Relaxed structures: I4/mmm BaO2(110) on R-3m BaTiF6(11-20)

5 cells of BaO2(110) on 3 of BaTiF6(11-20), with [3-31] along [2-201]; the film is strained by +0.9% and −0.9% in the plane and +0.2% along its normal. The learned potential PET-MAD placed the film on the substrate, for up to three pairs of terminations. DFT then relaxed up to 6 Å on each side of the interface, with the rest of the substrate held and the rest of the film rigid, and the same atoms of each slab alone.

The interface (50 Ba, 90 F, 70 O and 15 Ti atoms), relaxed in r2SCAN+rVV10:
225
Lattice="-6.2128 6.2508 0 -8.395 -6.2508 0 0 0 50.4" pbc="T T F"
F -7.787 -3.911 7.289
F -10.35 -2.344 7.281
F -5.481 -2.344 7.281
F -9.13 2.34 7.289
F -4.261 2.34 7.289
F -6.825 3.907 7.281
Ti -11.499 -3.126 8.475
Ti -6.63 -3.126 8.475
F -12.365 -1.443 8.493
F -7.496 -1.443 8.493
F -2.627 -1.443 8.493
F -11.979 1.442 8.487
F -7.11 1.442 8.487
F -2.24 1.442 8.487
Ti -7.973 3.125 8.475
Ba -8.393 -6.25 8.691
Ba -9.737 0.001 8.691
Ba -4.867 0.001 8.691
F -10.345 -2.49 9.85
F -5.476 -2.49 9.85
F -6.819 3.761 9.85
F -7.778 -3.759 9.856
F -9.122 2.492 9.856
F -4.253 2.492 9.856
F -13.371 -0.618 10.996
F -8.502 -0.618 10.996
F -3.632 -0.618 10.996
F -10.978 0.617 10.994
F -6.109 0.617 10.994
F -1.24 0.617 10.994
F -6.706 -4.532 12.284
Ba -9.067 -3.125 12.284
Ba -4.197 -3.125 12.284
F -11.428 -1.719 12.284
F -6.558 -1.719 12.284
Ti -12.173 0 12.284
Ti -7.304 0 12.284
Ti -2.435 0 12.284
F -8.049 1.719 12.284
F -3.18 1.719 12.284
Ba -5.541 3.125 12.284
F -7.902 4.532 12.284
F -13.379 -0.618 13.577
F -8.51 -0.618 13.577
F -3.641 -0.618 13.577
F -10.967 0.618 13.577
F -6.098 0.618 13.577
F -1.228 0.618 13.577
F -7.838 -3.744 14.663
F -10.295 -2.507 14.663
F -5.426 -2.507 14.663
F -9.182 2.507 14.663
F -4.313 2.507 14.663
F -6.769 3.744 14.663
Ti -6.632 -3.125 15.957
F -12.247 -1.406 15.957
F -7.378 -1.406 15.957
F -2.508 -1.406 15.957
Ba -9.739 0 15.957
Ba -4.869 0 15.957
Ba 0 0 15.957
F -12.099 1.406 15.957
F -7.23 1.406 15.957
F -2.361 1.406 15.957
Ti -7.976 3.125 15.957
Ti -3.106 3.125 15.957
F -7.838 -3.744 17.25
F -10.295 -2.507 17.25
F -5.426 -2.507 17.25
F -9.182 2.507 17.25
F -4.313 2.507 17.25
F -6.769 3.744 17.25
F -13.379 -0.618 18.336
F -8.51 -0.618 18.336
F -3.641 -0.618 18.336
F -10.967 0.618 18.336
F -6.098 0.618 18.336
F -1.228 0.618 18.336
F -6.724 -4.563 19.635
Ba -9.089 -3.105 19.638
F -11.422 -1.719 19.59
F -6.553 -1.717 19.604
Ti -12.16 -0.006 19.611
Ti -7.3 -0.007 19.634
Ti -2.438 -0.01 19.611
F -8.055 1.702 19.636
F -3.187 1.7 19.628
Ba -5.522 3.097 19.644
F -7.884 4.543 19.604
Ba -10.41 3.12 19.665
F -13.332 -0.67 20.936
F -3.596 -0.651 20.936
F -10.975 0.62 20.917
F -6.105 0.613 20.933
F -1.239 0.636 20.918
F -8.47 -0.636 20.951
F -7.857 -3.719 21.962
F -5.544 -2.485 22.02
F -10.434 -2.446 22.038
F -6.807 3.746 21.954
F -9.122 2.518 22.069
F -4.237 2.489 22.082
Ba -6.207 6.243 23.129
Ti -6.709 -3.155 23.337
F -12.162 1.36 23.339
Ti -11.492 -3.126 23.433
F -2.449 -1.371 23.446
Ba -4.855 -0.078 23.39
Ba -9.761 0.075 23.404
Ti -7.904 3.149 23.359
F -7.14 1.424 23.499
F -2.228 1.437 23.549
F -7.464 -1.439 23.573
F -12.355 -1.439 23.661
F -7.957 -3.855 24.49
F -10.207 -2.395 24.547
F -6.599 3.799 24.482
F -5.441 -2.612 24.561
F -4.291 2.356 24.61
F -9.093 2.538 24.63
O -4.81 -0.158 25.979
O -9.967 0.149 26.03
Ba -8.457 -2.025 26.872
Ba -6.311 1.952 26.875
Ba -10.471 3.066 26.934
Ba -12.586 -0.727 26.962
Ba -2.195 0.657 26.965
O -8.029 -4.794 27.08
O -6.679 -4.192 27.082
O -5.642 -0.73 27.07
O -9.026 0.671 27.061
O -8.085 4.136 27.078
O -6.74 4.743 27.085
O -10.905 -2.902 27.207
O -3.89 2.838 27.271
Ba -7.404 -4.415 29.648
O -9.083 -2.165 29.613
O -7.71 -1.63 29.599
O -11.867 -0.369 29.58
O -2.881 0.3 29.591
O -1.512 0.855 29.647
O -7.041 1.559 29.598
O -5.669 2.097 29.628
Ba -7.346 4.345 29.649
O -4.946 -3.45 29.659
O -13.238 -0.919 29.651
Ba -5.316 -0.659 29.696
Ba -9.43 0.587 29.699
Ba -3.173 3.094 29.729
O -9.8 3.374 29.66
O -8.109 -4.651 32.356
O -6.705 -4.166 32.352
Ba -4.266 -3.159 32.353
O -10.869 -2.916 32.352
Ba -8.431 -1.909 32.353
O -5.994 -0.9 32.356
Ba -12.595 -0.659 32.353
O -4.59 -0.416 32.352
O -10.158 0.35 32.356
Ba -2.151 0.591 32.353
O -8.754 0.834 32.352
Ba -6.315 1.841 32.353
O -3.878 2.85 32.356
O -8.043 4.1 32.356
O -6.639 4.585 32.352
Ba -7.406 -4.409 35.038
O -4.97 -3.401 35.041
O -9.134 -2.15 35.041
O -7.73 -1.666 35.037
O -13.298 -0.9 35.041
Ba -5.291 -0.659 35.038
O -11.894 -0.416 35.037
O -2.854 0.35 35.041
Ba -9.455 0.591 35.038
O -1.45 0.834 35.037
O -7.018 1.6 35.041
O -5.614 2.084 35.037
Ba -3.175 3.091 35.038
O -9.778 3.335 35.037
Ba -7.339 4.342 35.038
O -8.109 -4.651 37.725
O -6.705 -4.166 37.722
Ba -4.266 -3.159 37.723
O -10.869 -2.916 37.722
Ba -8.431 -1.909 37.723
O -5.994 -0.9 37.725
Ba -12.595 -0.659 37.723
O -4.59 -0.416 37.722
O -10.158 0.35 37.725
Ba -2.151 0.591 37.723
O -8.754 0.834 37.722
Ba -6.315 1.841 37.723
O -3.878 2.85 37.725
O -8.043 4.1 37.725
O -6.639 4.585 37.722
Ba -7.408 -4.409 40.407
O -4.955 -3.432 40.434
O -9.119 -2.182 40.434
O -7.746 -1.626 40.434
O -13.283 -0.931 40.434
Ba -5.293 -0.658 40.407
O -11.91 -0.376 40.434
O -2.84 0.319 40.434
Ba -9.457 0.592 40.407
O -1.466 0.874 40.434
O -7.004 1.569 40.434
O -5.631 2.124 40.434
Ba -3.177 3.092 40.407
O -9.795 3.374 40.434
Ba -7.341 4.342 40.407
O -8.094 -4.683 43.033
O -6.723 -4.127 43.034
Ba -4.268 -3.158 43.044
O -10.887 -2.877 43.034
Ba -8.432 -1.908 43.044
O -5.978 -0.932 43.033
Ba -12.596 -0.658 43.044
O -4.607 -0.377 43.034
O -10.142 0.318 43.033
Ba -2.152 0.592 43.044
O -8.771 0.873 43.034
Ba -6.316 1.842 43.044
O -3.863 2.818 43.033
O -8.027 4.069 43.033
O -6.656 4.624 43.034

The strained slab of I4/mmm BaO2(110) alone (35 Ba and 70 O atoms), relaxed in r2SCAN+rVV10:
105
Lattice="-6.2128 6.2508 0 -8.395 -6.2508 0 0 0 30.24" pbc="T T F"
O -8.095 -4.685 7.118
O -6.722 -4.131 7.118
Ba -4.268 -3.159 7.125
O -10.886 -2.881 7.118
Ba -8.432 -1.909 7.125
O -5.98 -0.935 7.118
Ba -12.596 -0.659 7.125
O -4.606 -0.381 7.118
O -10.144 0.315 7.118
Ba -2.153 0.591 7.125
O -8.77 0.87 7.118
Ba -6.317 1.841 7.125
O -3.865 2.816 7.118
O -8.029 4.066 7.118
O -6.655 4.62 7.118
Ba -7.408 -4.41 9.746
O -4.954 -3.433 9.742
O -9.118 -2.183 9.742
O -7.748 -1.633 9.742
O -13.282 -0.933 9.742
Ba -5.293 -0.66 9.746
O -11.912 -0.383 9.742
O -2.838 0.317 9.742
Ba -9.457 0.591 9.746
O -1.468 0.867 9.742
O -7.002 1.567 9.742
O -5.632 2.117 9.742
Ba -3.177 3.091 9.746
O -9.796 3.367 9.742
Ba -7.341 4.341 9.746
O -8.109 -4.652 12.438
O -6.705 -4.168 12.434
Ba -4.266 -3.161 12.436
O -10.869 -2.917 12.434
Ba -8.43 -1.91 12.436
O -5.993 -0.902 12.438
Ba -12.594 -0.66 12.436
O -4.589 -0.417 12.434
O -10.158 0.348 12.438
Ba -2.15 0.59 12.436
O -8.753 0.833 12.434
Ba -6.314 1.84 12.436
O -3.878 2.849 12.438
O -8.042 4.099 12.438
O -6.638 4.583 12.434
Ba -7.406 -4.411 15.121
O -4.969 -3.402 15.123
O -9.133 -2.152 15.123
O -7.729 -1.667 15.119
O -13.297 -0.902 15.123
Ba -5.29 -0.66 15.121
O -11.893 -0.417 15.119
O -2.854 0.349 15.123
Ba -9.454 0.59 15.121
O -1.45 0.833 15.119
O -7.018 1.599 15.123
O -5.614 2.083 15.119
Ba -3.175 3.09 15.121
O -9.778 3.333 15.119
Ba -7.339 4.34 15.121
O -8.109 -4.652 17.808
O -6.705 -4.168 17.804
Ba -4.266 -3.161 17.805
O -10.869 -2.917 17.804
Ba -8.43 -1.91 17.805
O -5.993 -0.902 17.808
Ba -12.594 -0.66 17.805
O -4.589 -0.417 17.804
O -10.158 0.348 17.808
Ba -2.15 0.59 17.805
O -8.753 0.833 17.804
Ba -6.314 1.84 17.805
O -3.878 2.849 17.808
O -8.042 4.099 17.808
O -6.638 4.583 17.804
Ba -7.408 -4.41 20.489
O -4.955 -3.433 20.516
O -9.119 -2.183 20.516
O -7.745 -1.628 20.517
O -13.283 -0.933 20.516
Ba -5.292 -0.66 20.489
O -11.909 -0.378 20.517
O -2.839 0.317 20.516
Ba -9.456 0.591 20.489
O -1.466 0.873 20.517
O -7.003 1.568 20.516
O -5.63 2.123 20.517
Ba -3.177 3.091 20.489
O -9.794 3.373 20.517
Ba -7.341 4.341 20.489
O -8.093 -4.684 23.115
O -6.722 -4.129 23.116
Ba -4.267 -3.16 23.126
O -10.886 -2.878 23.116
Ba -8.431 -1.909 23.126
O -5.978 -0.933 23.115
Ba -12.595 -0.659 23.126
O -4.606 -0.378 23.116
O -10.142 0.317 23.115
Ba -2.151 0.591 23.126
O -8.771 0.872 23.116
Ba -6.316 1.841 23.126
O -3.862 2.817 23.115
O -8.026 4.067 23.115
O -6.655 4.622 23.116
